Relaxed structures: P63/mmc Zr(10-11) on P-62m Pd2Si(11-21)

3 cells of Zr(10-11) on 1 of Pd2Si(11-21), with [01-1-1] along [1-213]; the film is strained by −2.0% and −4.4% in the plane and +3.8% along its normal. The learned potential PET-MAD placed the film on the substrate, for up to three pairs of terminations. DFT then relaxed up to 6 Å on each side of the interface, with the rest of the substrate held and the rest of the film rigid, and the same atoms of each slab alone.

The interface (Pd30Si15Zr30), relaxed in r2SCAN+rVV10:
75
Lattice="7.3482 0 0 1.1853 7.252 0 0 0 35.84" pbc="T T F"
Pd 3.294 4.772 6.557
Si 1.781 6.554 6.576
Pd 0.491 1.673 6.995
Pd 6.81 7.051 6.994
Pd 5.068 2.697 7.053
Si 2.594 2.686 7.489
Si 5.468 5.139 7.492
Pd 2.8 0.049 7.559
Pd 8.032 4.501 7.558
Si 6.159 1.412 8.75
Pd 1.56 6.815 8.973
Pd 3.362 4.684 9.34
Pd 3.813 1.872 9.417
Pd 6.072 3.798 9.419
Pd 1.058 2.214 9.735
Pd 6.182 6.566 9.733
Si 0.815 4.803 10.041
Si 3.668 7.224 10.04
Pd 6.097 1.472 11.226
Si 4.502 3.35 11.197
Pd 1.725 6.617 11.698
Pd 2.167 3.806 11.751
Pd 4.428 5.727 11.751
Pd 3.418 1.264 12.2
Pd 6.741 4.071 12.167
Si 0.828 1.898 12.335
Si 6.537 6.725 12.302
Pd 4.417 3.499 13.648
Si 2.823 5.332 13.573
Pd 1.508 0.452 14.118
Pd 6.16 1.351 14.113
Pd 7.818 5.778 14.096
Pd 1.687 3.225 14.452
Pd 5.045 6.238 14.458
Si 6.568 3.79 14.739
Si 3.658 1.487 14.778
Si 7.248 0.026 15.955
Pd 2.603 5.375 16.073
Pd 4.606 3.36 16.472
Pd 7.326 2.375 16.632
Pd 5.053 0.608 16.678
Pd 2.251 0.672 16.817
Pd 7.159 5.202 16.779
Si 4.851 5.832 16.84
Si 2.181 3.186 16.947
Zr 1.408 7.103 18.806
Zr 5.577 2.313 18.905
Zr 3.515 4.734 18.939
Zr 7.949 4.141 19.237
Zr 2.621 1.754 19.318
Zr 5.826 6.557 19.313
Zr 7.518 1.805 21.368
Zr 5.486 4.209 21.391
Zr 3.397 6.642 21.412
Zr 4.532 1.274 21.834
Zr 7.767 6.098 21.802
Zr 2.468 3.673 21.867
Zr 2.148 1.354 23.956
Zr 7.442 3.771 23.956
Zr 5.387 6.188 23.956
Zr 6.473 0.867 24.325
Zr 4.419 3.284 24.325
Zr 2.365 5.701 24.325
Zr 4.09 0.924 26.464
Zr 2.035 3.342 26.464
Zr 7.329 5.759 26.464
Zr 1.069 0.442 26.953
Zr 6.363 2.859 26.953
Zr 4.309 5.276 26.953
Zr 5.934 0.409 28.928
Zr 3.88 2.826 28.928
Zr 1.825 5.244 28.928
Zr 0.921 2.38 29.293
Zr 6.215 4.797 29.293
Zr 4.16 7.214 29.293

The strained slab of P63/mmc Zr(10-11) alone (Zr30), relaxed in r2SCAN+rVV10:
30
Lattice="7.3482 0 0 1.1853 7.252 0 0 0 24" pbc="T T F"
Zr 5.625 2.254 6.806
Zr 3.57 4.671 6.806
Zr 1.516 7.088 6.806
Zr 2.667 1.813 7.235
Zr 7.961 4.23 7.235
Zr 5.907 6.648 7.235
Zr 7.527 1.784 9.228
Zr 5.473 4.202 9.228
Zr 3.418 6.619 9.228
Zr 4.523 1.305 9.713
Zr 2.469 3.722 9.713
Zr 7.763 6.14 9.713
Zr 2.153 1.373 11.823
Zr 7.447 3.79 11.823
Zr 5.393 6.207 11.823
Zr 6.479 0.886 12.192
Zr 4.424 3.303 12.192
Zr 2.37 5.72 12.192
Zr 4.095 0.943 14.332
Zr 2.041 3.361 14.332
Zr 7.334 5.778 14.332
Zr 1.075 0.461 14.82
Zr 6.368 2.878 14.82
Zr 4.314 5.295 14.82
Zr 5.939 0.428 16.795
Zr 3.885 2.845 16.795
Zr 1.831 5.262 16.795
Zr 0.926 2.399 17.16
Zr 6.22 4.816 17.16
Zr 4.166 7.233 17.16
